Relaxed structures from a DFT study of the reaction Zr* + WF6(g) → [1 W in Zr's place, with 2 F adsorbed]* + ZrF4(g) at a top Zr atom (originally bonded to 6 O) on bare monoclinic ZrO2(-111)

They can include metastable forms and reference structures, such as a clean host or a free molecule. Learned potentials proposed many of the starting structures, and made any amorphous part.

A slab (F2O72WZr35), relaxed in r2SCAN+rVV10 with the first 36 atoms held:
110
Lattice="11.9703 0 0 -4.9808 11.1149 0 0 0 27.5" pbc="T T F"
O 8.003 3.232 6
O 2.352 6.937 6
O -3.298 10.642 6
O 10.682 0.442 6.446
O 5.031 4.147 6.446
O -0.619 7.852 6.446
O 4.436 0.532 6.537
O -1.214 4.237 6.537
O 5.106 7.942 6.537
O 8.232 0.659 6.926
Zr 9.528 2.347 6.899
O 2.582 4.364 6.926
Zr 3.877 6.052 6.899
O -3.069 8.069 6.926
Zr -1.773 9.757 6.899
O 1.8 2.027 7.142
O 8.12 5.732 7.142
O 2.47 9.437 7.142
Zr 3.832 2.599 7.155
Zr -1.819 6.304 7.155
Zr 4.501 10.009 7.155
Zr 6.307 0.128 7.431
Zr 0.589 0.353 7.428
Zr 0.657 3.833 7.431
Zr 6.909 4.058 7.428
Zr 6.976 7.538 7.431
Zr 1.258 7.763 7.428
O 5.876 2.143 7.948
O 0.226 5.848 7.948
O 6.546 9.553 7.948
O -0.562 2.257 8.149
O 5.758 5.962 8.149
O 0.108 9.667 8.149
O 8.593 3.098 8.498
O 2.943 6.803 8.498
O -2.708 10.508 8.498
O 3.769 2.966 9.144
O -1.896 6.646 9.13
O 4.445 10.37 9.121
O 6.685 0.221 9.51
O 1.039 3.89 9.512
O 7.363 7.599 9.507
O 0.249 0.327 9.717
O 6.571 4.008 9.73
O 0.9 7.715 9.721
Zr -0.095 5.797 10.048
Zr 5.534 2.066 10.055
Zr 6.212 9.469 10.069
O 4.239 0.477 10.196
O 4.924 7.871 10.205
Zr -0.287 2.29 10.272
O -1.375 4.167 10.297
Zr 6.06 5.996 10.29
Zr 0.396 9.707 10.291
Zr 8.614 3.592 10.505
Zr 2.959 7.293 10.519
Zr -2.696 10.962 10.491
O 9.758 1.737 10.601
O 4.12 5.413 10.608
O -1.56 9.141 10.58
Zr 8.45 0.123 10.727
Zr 2.805 3.878 10.768
Zr -2.88 7.572 10.776
O 2.452 9.273 11.034
O 1.758 1.882 11.11
O 8.132 5.561 11.109
O 1.674 5.682 11.246
O 7.325 2.009 11.297
O -4.005 9.41 11.26
O -1.117 6.708 11.6
O 5.22 10.377 11.627
O 4.544 2.921 11.675
O 6.128 6.553 12.292
O 0.454 10.287 12.289
O -0.274 2.759 12.472
O 3.314 7.32 12.677
O -2.383 11.053 12.658
O 9.071 3.564 12.754
O 3.087 11.112 12.764
O 2.431 3.743 12.902
O -3.181 7.525 12.89
Zr 1.605 1.703 13.202
Zr 2.134 9.224 13.336
Zr 7.693 1.971 13.434
Zr 7.737 5.59 13.376
O 0.895 7.565 13.435
O 6.62 3.866 13.539
O 0.069 5.166 13.484
Zr 2.159 5.775 13.522
O 0.185 0.324 13.574
Zr 4.575 3.308 13.648
Zr -1.098 7.129 13.556
Zr -3.607 9.531 13.606
Zr 5.14 10.728 13.64
W -1.186 3.856 13.693
O 6.415 8.976 13.786
Zr 5.171 7.311 13.89
Zr -0.454 10.93 13.943
O 5.796 1.551 14.015
O 4.156 5.298 14.108
O -1.503 9.04 14.1
O 3.306 1.734 14.343
O -2.252 5.47 14.255
O 3.982 9.15 14.339
O 9.349 1.379 14.371
O 6.719 6.418 14.799
O 1.074 10.038 14.787
O -0.723 3.16 15.174
F 1.839 5.918 15.423
F -3.465 10.073 15.465

A slab (F2O72WZr35), relaxed in r2SCAN+rVV10 with the first 36 atoms held:
110
Lattice="11.9703 0 0 -4.9808 11.1149 0 0 0 27.5" pbc="T T F"
O 8.003 3.232 6
O 2.352 6.937 6
O -3.298 10.642 6
O 10.682 0.442 6.446
O 5.031 4.147 6.446
O -0.619 7.852 6.446
O 4.436 0.532 6.537
O -1.214 4.237 6.537
O 5.106 7.942 6.537
O 8.232 0.659 6.926
Zr 9.528 2.347 6.899
O 2.582 4.364 6.926
Zr 3.877 6.052 6.899
O -3.069 8.069 6.926
Zr -1.773 9.757 6.899
O 1.8 2.027 7.142
O 8.12 5.732 7.142
O 2.47 9.437 7.142
Zr 3.832 2.599 7.155
Zr -1.819 6.304 7.155
Zr 4.501 10.009 7.155
Zr 6.307 0.128 7.431
Zr 0.589 0.353 7.428
Zr 0.657 3.833 7.431
Zr 6.909 4.058 7.428
Zr 6.976 7.538 7.431
Zr 1.258 7.763 7.428
O 5.876 2.143 7.948
O 0.226 5.848 7.948
O 6.546 9.553 7.948
O -0.562 2.257 8.149
O 5.758 5.962 8.149
O 0.108 9.667 8.149
O 8.593 3.098 8.498
O 2.943 6.803 8.498
O -2.708 10.508 8.498
O 3.772 2.97 9.138
O -1.896 6.646 9.139
O 4.449 10.365 9.127
O 6.687 0.226 9.506
O 1.034 3.91 9.518
O 7.379 7.612 9.526
O 0.254 0.322 9.718
O 6.568 4.013 9.735
O 0.887 7.715 9.723
Zr 5.549 2.073 10.046
Zr -0.12 5.808 10.09
Zr 6.201 9.474 10.06
O 4.242 0.478 10.163
O 4.924 7.883 10.169
Zr -0.297 2.304 10.264
O -1.393 4.152 10.269
Zr 6.054 6.017 10.31
Zr 0.395 9.704 10.297
Zr 8.605 3.582 10.523
Zr 2.953 7.325 10.495
Zr -2.674 10.995 10.461
O 9.759 1.724 10.59
O 4.121 5.421 10.599
O -1.566 9.138 10.62
Zr 8.444 0.123 10.735
Zr 2.806 3.888 10.751
Zr -2.826 7.509 10.806
O 2.436 9.295 11.017
O 1.75 1.904 11.073
O 8.088 5.553 11.15
O 7.317 1.999 11.299
O 1.684 5.697 11.269
O -4.01 9.423 11.303
O 4.531 2.901 11.664
O -1.161 6.586 11.657
O 5.253 10.388 11.655
O 6.076 6.622 12.332
O 0.427 10.311 12.294
O -0.237 2.816 12.469
O 2.59 0.009 12.591
O 3.337 7.355 12.578
O 9.117 3.457 12.73
O 3.067 11.105 12.756
O 2.427 3.768 12.881
O -3.189 7.548 12.923
Zr 1.606 1.751 13.168
O 0.811 7.616 13.212
Zr 7.65 5.638 13.403
Zr 2.149 5.865 13.428
Zr 2.095 9.211 13.374
Zr -3.68 9.54 13.373
Zr 7.692 1.95 13.461
O 6.623 3.866 13.527
Zr 4.57 3.309 13.622
O 0.257 0.327 13.743
W -1.193 3.938 13.677
O 0.167 5.188 13.729
Zr 5.13 10.74 13.68
Zr -1.126 7.25 13.805
Zr -0.491 10.973 13.924
O 5.778 1.555 14.033
Zr 5.046 7.307 13.974
O 6.442 9.004 13.958
O 4.131 5.265 14.05
O -2.318 5.459 14.134
O -1.795 9.255 14.248
O 3.987 9.195 14.307
O 3.274 1.755 14.351
O 9.24 1.267 14.493
O 6.62 6.416 14.845
O 0.977 9.997 14.79
F 2.665 7.047 15.026
O -0.938 3.136 15.146
F -0.69 7.045 15.656

A slab (F2O72WZr35), relaxed in r2SCAN+rVV10 with the first 36 atoms held:
110
Lattice="11.9703 0 0 -4.9808 11.1149 0 0 0 27.5" pbc="T T F"
O 8.003 3.232 6
O 2.352 6.937 6
O -3.298 10.642 6
O 10.682 0.442 6.446
O 5.031 4.147 6.446
O -0.619 7.852 6.446
O 4.436 0.532 6.537
O -1.214 4.237 6.537
O 5.106 7.942 6.537
O 8.232 0.659 6.926
Zr 9.528 2.347 6.899
O 2.582 4.364 6.926
Zr 3.877 6.052 6.899
O -3.069 8.069 6.926
Zr -1.773 9.757 6.899
O 1.8 2.027 7.142
O 8.12 5.732 7.142
O 2.47 9.437 7.142
Zr 3.832 2.599 7.155
Zr -1.819 6.304 7.155
Zr 4.501 10.009 7.155
Zr 6.307 0.128 7.431
Zr 0.589 0.353 7.428
Zr 0.657 3.833 7.431
Zr 6.909 4.058 7.428
Zr 6.976 7.538 7.431
Zr 1.258 7.763 7.428
O 5.876 2.143 7.948
O 0.226 5.848 7.948
O 6.546 9.553 7.948
O -0.562 2.257 8.149
O 5.758 5.962 8.149
O 0.108 9.667 8.149
O 8.593 3.098 8.498
O 2.943 6.803 8.498
O -2.708 10.508 8.498
O 3.773 2.988 9.125
O -1.882 6.657 9.126
O 4.444 10.377 9.147
O 6.701 0.209 9.518
O 1.038 3.896 9.505
O 7.357 7.638 9.503
O 0.249 0.315 9.723
O 6.554 4.006 9.729
O 0.92 7.732 9.73
Zr 6.191 9.478 10.047
O 4.248 0.467 10.136
Zr 5.549 2.072 10.054
Zr -0.087 5.783 10.054
O 4.913 7.882 10.2
Zr -0.3 2.299 10.284
O -1.371 4.17 10.266
Zr 6.061 6 10.308
Zr 0.398 9.708 10.289
Zr 8.597 3.608 10.505
Zr 2.959 7.301 10.538
Zr -2.667 10.996 10.459
O 9.758 1.732 10.596
O -1.565 9.15 10.591
Zr 2.798 3.877 10.743
O 4.128 5.421 10.657
Zr -2.869 7.535 10.746
Zr 8.439 0.146 10.799
O 8.123 5.598 11.038
O 1.75 1.889 11.078
O 2.468 9.298 11.095
O 1.67 5.693 11.24
O 7.328 1.988 11.282
O -4 9.407 11.301
O 4.432 2.815 11.625
O -1.1 6.722 11.6
O 5.268 10.391 11.677
O 6.167 6.671 12.28
O 0.451 10.289 12.296
O -0.224 2.726 12.501
O 9.036 3.676 12.627
O -2.349 11.079 12.595
O 3.258 7.342 12.709
O 8.097 0.072 12.895
O 2.441 3.75 12.889
O -3.175 7.458 12.87
O 6.454 3.951 13.009
Zr 1.635 1.72 13.183
O 0.003 5.087 13.433
Zr 7.73 5.505 13.403
Zr 2.148 9.25 13.361
Zr -3.588 9.484 13.372
Zr 7.715 2.15 13.46
Zr 2.079 5.764 13.532
O 0.845 7.578 13.521
Zr 4.56 3.357 13.57
Zr -1.125 7.053 13.567
Zr 5.225 10.765 13.644
O 0.345 0.258 13.791
W -1.257 3.704 13.778
Zr 5.172 7.292 13.876
O 6.503 8.996 13.926
Zr -0.439 10.993 13.924
O 5.795 1.632 13.97
O 9.747 1.668 13.96
O 4.121 5.331 14.085
O -1.705 9.103 14.21
O 3.298 1.73 14.344
O -2.241 5.423 14.269
O 4.03 9.19 14.322
O 6.66 6.324 14.798
O 1.04 10.07 14.799
F 7.974 3.471 14.989
O -0.657 3.243 15.304
F 1.775 5.804 15.437

A slab (F2O72WZr35), relaxed in r2SCAN+rVV10 with the first 36 atoms held:
110
Lattice="11.9703 0 0 -4.9808 11.1149 0 0 0 27.5" pbc="T T F"
O 8.003 3.232 6
O 2.352 6.937 6
O -3.298 10.642 6
O 10.682 0.442 6.446
O 5.031 4.147 6.446
O -0.619 7.852 6.446
O 4.436 0.532 6.537
O -1.214 4.237 6.537
O 5.106 7.942 6.537
O 8.232 0.659 6.926
Zr 9.528 2.347 6.899
O 2.582 4.364 6.926
Zr 3.877 6.052 6.899
O -3.069 8.069 6.926
Zr -1.773 9.757 6.899
O 1.8 2.027 7.142
O 8.12 5.732 7.142
O 2.47 9.437 7.142
Zr 3.832 2.599 7.155
Zr -1.819 6.304 7.155
Zr 4.501 10.009 7.155
Zr 6.307 0.128 7.431
Zr 0.589 0.353 7.428
Zr 0.657 3.833 7.431
Zr 6.909 4.058 7.428
Zr 6.976 7.538 7.431
Zr 1.258 7.763 7.428
O 5.876 2.143 7.948
O 0.226 5.848 7.948
O 6.546 9.553 7.948
O -0.562 2.257 8.149
O 5.758 5.962 8.149
O 0.108 9.667 8.149
O 8.593 3.098 8.498
O 2.943 6.803 8.498
O -2.708 10.508 8.498
O 3.773 2.977 9.141
O -1.891 6.656 9.128
O 4.458 10.399 9.116
O 6.688 0.233 9.508
O 1.044 3.906 9.511
O 7.37 7.613 9.516
O 0.252 0.335 9.717
O 6.572 4.016 9.726
O 0.887 7.714 9.727
Zr 5.545 2.074 10.048
Zr -0.092 5.797 10.042
O 4.919 7.875 10.145
Zr 6.205 9.478 10.067
O 4.24 0.48 10.154
O -1.384 4.157 10.24
Zr -0.283 2.301 10.279
Zr 6.047 6.008 10.296
Zr 0.392 9.72 10.313
Zr 8.618 3.597 10.509
Zr 2.954 7.327 10.507
Zr -2.689 10.999 10.476
O 4.122 5.426 10.626
O -1.559 9.131 10.617
Zr 8.443 0.123 10.727
O 9.784 1.737 10.671
Zr 2.805 3.882 10.769
Zr -2.878 7.563 10.763
O 2.437 9.301 11.012
O 1.754 1.911 11.107
O 8.11 5.558 11.12
O 7.339 2.023 11.295
O 1.673 5.688 11.261
O -4.006 9.441 11.292
O -1.175 6.582 11.612
O 5.176 10.302 11.623
O 4.549 2.92 11.659
O 6.138 6.652 12.3
O 0.439 10.357 12.304
O -0.177 2.962 12.487
O 2.659 0.002 12.579
O 3.357 7.353 12.608
O 8.053 0.003 12.757
O 9.139 3.573 12.793
O 2.449 3.779 12.904
O -3.179 7.564 12.868
O 0.843 7.641 13.132
Zr 1.635 1.711 13.22
O 0.12 0.375 13.315
Zr 7.703 1.97 13.449
Zr 7.733 5.637 13.377
Zr 2.189 5.86 13.448
Zr 2.104 9.247 13.368
O 6.652 3.892 13.494
Zr -1.092 7.189 13.528
Zr -3.613 9.597 13.492
Zr 4.607 3.343 13.617
Zr 5.131 10.744 13.633
W -1.155 3.954 13.721
O 0.154 5.291 13.821
Zr 5.145 7.333 13.921
O 5.823 1.568 14.04
O 6.484 9.051 13.985
Zr -0.508 10.971 13.964
O 4.167 5.322 14.081
O -1.568 9.063 14.115
O -2.256 5.541 14.241
O 3.365 1.808 14.314
O 3.998 9.157 14.303
O 9.287 1.299 14.444
O 6.702 6.425 14.81
O 1.01 10.014 14.803
F -3.094 10.861 15.036
O -0.859 3.126 15.17
F 2.322 6.859 15.16

A slab (F2O72WZr35), relaxed in r2SCAN+rVV10 with the first 36 atoms held:
110
Lattice="11.9703 0 0 -4.9808 11.1149 0 0 0 27.5" pbc="T T F"
O 8.003 3.232 6
O 2.352 6.937 6
O -3.298 10.642 6
O 10.682 0.442 6.446
O 5.031 4.147 6.446
O -0.619 7.852 6.446
O 4.436 0.532 6.537
O -1.214 4.237 6.537
O 5.106 7.942 6.537
O 8.232 0.659 6.926
Zr 9.528 2.347 6.899
O 2.582 4.364 6.926
Zr 3.877 6.052 6.899
O -3.069 8.069 6.926
Zr -1.773 9.757 6.899
O 1.8 2.027 7.142
O 8.12 5.732 7.142
O 2.47 9.437 7.142
Zr 3.832 2.599 7.155
Zr -1.819 6.304 7.155
Zr 4.501 10.009 7.155
Zr 6.307 0.128 7.431
Zr 0.589 0.353 7.428
Zr 0.657 3.833 7.431
Zr 6.909 4.058 7.428
Zr 6.976 7.538 7.431
Zr 1.258 7.763 7.428
O 5.876 2.143 7.948
O 0.226 5.848 7.948
O 6.546 9.553 7.948
O -0.562 2.257 8.149
O 5.758 5.962 8.149
O 0.108 9.667 8.149
O 8.593 3.098 8.498
O 2.943 6.803 8.498
O -2.708 10.508 8.498
O 3.772 2.976 9.141
O -1.891 6.656 9.128
O 4.458 10.399 9.116
O 6.687 0.234 9.508
O 1.044 3.907 9.511
O 7.371 7.613 9.516
O 0.252 0.335 9.716
O 6.572 4.016 9.726
O 0.887 7.714 9.727
Zr 5.545 2.074 10.048
Zr -0.092 5.797 10.042
O 4.919 7.875 10.144
Zr 6.205 9.479 10.067
O 4.24 0.48 10.155
O -1.384 4.157 10.24
Zr -0.283 2.301 10.278
Zr 6.047 6.008 10.297
Zr 0.392 9.72 10.314
Zr 8.618 3.597 10.509
Zr 2.954 7.328 10.506
Zr -2.689 10.998 10.476
O 4.122 5.426 10.624
O -1.559 9.13 10.618
Zr 8.443 0.123 10.727
O 9.785 1.738 10.672
Zr 2.806 3.882 10.769
Zr -2.878 7.563 10.763
O 2.437 9.302 11.011
O 1.754 1.911 11.107
O 8.109 5.558 11.121
O 7.339 2.023 11.296
O 1.673 5.688 11.263
O -4.006 9.441 11.292
O -1.176 6.579 11.613
O 5.176 10.303 11.623
O 4.549 2.92 11.659
O 6.136 6.651 12.301
O 0.44 10.357 12.305
O -0.178 2.963 12.487
O 2.658 0.002 12.58
O 3.359 7.353 12.603
O 8.052 0.003 12.757
O 9.14 3.571 12.793
O 2.45 3.78 12.903
O -3.18 7.564 12.868
O 0.842 7.64 13.13
Zr 1.635 1.713 13.218
O 0.12 0.377 13.316
Zr 7.702 1.969 13.449
Zr 7.731 5.638 13.379
Zr 2.189 5.863 13.445
Zr 2.105 9.245 13.372
O 6.652 3.891 13.496
Zr -1.093 7.189 13.528
Zr -3.614 9.597 13.493
Zr 4.607 3.342 13.617
Zr 5.132 10.746 13.632
W -1.156 3.955 13.72
O 0.156 5.293 13.828
Zr 5.141 7.334 13.923
O 5.822 1.567 14.041
O 6.484 9.051 13.984
Zr -0.509 10.97 13.965
O 4.165 5.32 14.079
O -1.567 9.062 14.116
O -2.256 5.542 14.241
O 3.364 1.808 14.314
O 4 9.16 14.301
O 9.285 1.299 14.445
O 6.7 6.426 14.811
O 1.009 10.013 14.805
F -3.093 10.857 15.038
F 2.359 6.907 15.136
O -0.865 3.124 15.169

A slab (F2O72WZr35), relaxed in r2SCAN+rVV10 with the first 36 atoms held:
110
Lattice="11.9703 0 0 -4.9808 11.1149 0 0 0 27.5" pbc="T T F"
O 8.003 3.232 6
O 2.352 6.937 6
O -3.298 10.642 6
O 10.682 0.442 6.446
O 5.031 4.147 6.446
O -0.619 7.852 6.446
O 4.436 0.532 6.537
O -1.214 4.237 6.537
O 5.106 7.942 6.537
O 8.232 0.659 6.926
Zr 9.528 2.347 6.899
O 2.582 4.364 6.926
Zr 3.877 6.052 6.899
O -3.069 8.069 6.926
Zr -1.773 9.757 6.899
O 1.8 2.027 7.142
O 8.12 5.732 7.142
O 2.47 9.437 7.142
Zr 3.832 2.599 7.155
Zr -1.819 6.304 7.155
Zr 4.501 10.009 7.155
Zr 6.307 0.128 7.431
Zr 0.589 0.353 7.428
Zr 0.657 3.833 7.431
Zr 6.909 4.058 7.428
Zr 6.976 7.538 7.431
Zr 1.258 7.763 7.428
O 5.876 2.143 7.948
O 0.226 5.848 7.948
O 6.546 9.553 7.948
O -0.562 2.257 8.149
O 5.758 5.962 8.149
O 0.108 9.667 8.149
O 8.593 3.098 8.498
O 2.943 6.803 8.498
O -2.708 10.508 8.498
O 3.779 2.966 9.143
O -1.886 6.636 9.122
O 4.435 10.347 9.142
O 6.706 0.228 9.53
O 1.043 3.898 9.512
O 7.344 7.62 9.501
O 0.248 0.308 9.73
O 6.56 3.999 9.733
O 0.914 7.713 9.732
Zr 6.2 9.467 10.038
Zr 5.541 2.084 10.053
Zr -0.093 5.768 10.058
O 4.263 0.476 10.183
Zr -0.285 2.28 10.32
O -1.379 4.165 10.254
Zr 6.044 5.986 10.286
O 4.915 7.869 10.257
Zr 0.401 9.699 10.286
Zr 8.642 3.617 10.524
Zr 2.944 7.271 10.544
Zr -2.671 11.014 10.481
O 9.713 1.72 10.571
O 4.093 5.417 10.61
O -1.558 9.146 10.579
Zr -2.854 7.545 10.71
Zr 8.449 0.125 10.775
Zr 2.78 3.854 10.774
O 1.811 1.888 11.076
O 8.095 5.582 11.056
O 2.459 9.269 11.089
O 7.328 2.029 11.347
O 1.626 5.662 11.292
O -4.001 9.407 11.265
O -1.101 6.706 11.604
O 5.25 10.37 11.645
O 4.542 2.93 11.673
O -0.294 2.545 12.349
O 6.091 6.482 12.319
O 0.431 10.228 12.297
O -2.394 11.058 12.621
O 3.199 7.28 12.73
O 9.055 3.753 12.799
O -3.196 7.467 12.777
O 8.093 0.025 12.868
O 2.396 3.731 12.895
Zr 1.499 1.745 13.26
Zr -3.611 9.468 13.346
Zr 7.752 2.086 13.389
Zr 7.698 5.589 13.396
Zr 2.107 9.212 13.363
O 0.81 7.522 13.544
Zr 4.544 3.287 13.644
O 6.586 3.866 13.561
Zr 2.022 5.702 13.561
Zr -1.155 7.092 13.575
Zr 5.217 10.646 13.618
O -0.373 5.061 13.682
O 0.288 0.12 13.776
O 6.442 8.885 13.791
O 5.842 1.535 13.936
Zr 5.093 7.23 13.901
Zr -0.475 10.967 13.908
O 9.727 1.55 14.044
W -1.155 3.369 14.087
O 4.052 5.281 14.127
O -1.728 9.089 14.203
O 3.34 1.713 14.322
O 3.989 9.127 14.339
F -2.595 6.106 14.702
O 0.339 2.653 14.802
O 6.604 6.345 14.823
O 1.003 10.013 14.793
O 9.831 3.718 15.448
F 1.695 5.738 15.455
